Relaxed crystal structures

InS (P63/mmc), relaxed in r2SCAN+rVV10:
{"group": "P6_3/mmc", "cell": {"a": 3.869, "c": 16.309}, "sites": [["In", "4f", "1/3", "2/3", 0.1645], ["S", "4f", "1/3", "2/3", 0.5928]]}

InS (P-3m1), relaxed in r2SCAN+rVV10:
{"group": "P-3m1", "cell": {"a": 3.875, "c": 8.1}, "sites": [["In", "2c", 0, 0, 0.1722], ["S", "2d", "1/3", "2/3", 0.3165]]}

In2Se3 (Cc), relaxed in r2SCAN+rVV10:
{"group": "Cc", "cell": {"a": 7.095, "b": 12.271, "c": 7.078, "beta": 109.27}, "sites": [["In", "4a", 0.01, 0.4151, 0], ["In", "4a", -0.018, 0.7559, -0.0041], ["Se", "4a", 0.3321, 0.0801, 0.1086], ["Se", "4a", 0.3852, 0.4245, 0.1476], ["Se", "4a", 0.372, 0.7329, 0.1039]]}

In2SeS (P63mc), relaxed in r2SCAN+rVV10:
{"group": "P6_3mc", "cell": {"a": 3.943, "c": 16.624}, "sites": [["In", "2b", "1/3", "2/3", 0.1658], ["In", "2b", "1/3", "2/3", 0.3335], ["S", "2b", "1/3", "2/3", 0.5978], ["Se", "2b", "1/3", "2/3", 0.912]]}

In3SeS2 (Cmcm), relaxed in r2SCAN+rVV10:
{"group": "Cmcm", "cell": {"a": 11.754, "b": 6.782, "c": 16.574}, "sites": [["In", "8f", 0, 0.3292, 0.1658], ["In", "16h", 0.3299, 0.3395, 0.1659], ["Se", "8f", 0, 0.6698, 0.0892], ["S", "16h", 0.3332, 0.6693, 0.0953]]}

In4SeS3 (P3m1), relaxed in r2SCAN+rVV10:
{"group": "P3m1", "cell": {"a": 3.906, "c": 16.459}, "sites": [["In", "1b", "1/3", "2/3", 0.1609], ["In", "1b", "1/3", "2/3", 0.3305], ["In", "1c", "2/3", "1/3", 0.6527], ["In", "1c", "2/3", "1/3", 0.822], ["S", "1c", "2/3", "1/3", 0.091], ["S", "1c", "2/3", "1/3", 0.4001], ["S", "1b", "1/3", "2/3", 0.583], ["Se", "1b", "1/3", "2/3", 0.9026]]}

InS (R3m), relaxed in r2SCAN+rVV10:
{"group": "R3m", "cell": {"a": 3.869, "c": 24.354}, "sites": [["In", "3a", 0, 0, 0], ["In", "3a", 0, 0, 0.1146], ["S", "3a", 0, 0, 0.8293], ["S", "3a", 0, 0, 0.6187]]}

InGaSe2 (P63mc), relaxed in r2SCAN+rVV10:
{"group": "P6_3mc", "cell": {"a": 3.876, "c": 16.583}, "sites": [["Ga", "2b", "1/3", "2/3", 0.1702], ["In", "2b", "1/3", "2/3", 0.3278], ["Se", "2b", "1/3", "2/3", 0.6034], ["Se", "2b", "1/3", "2/3", 0.9091]]}
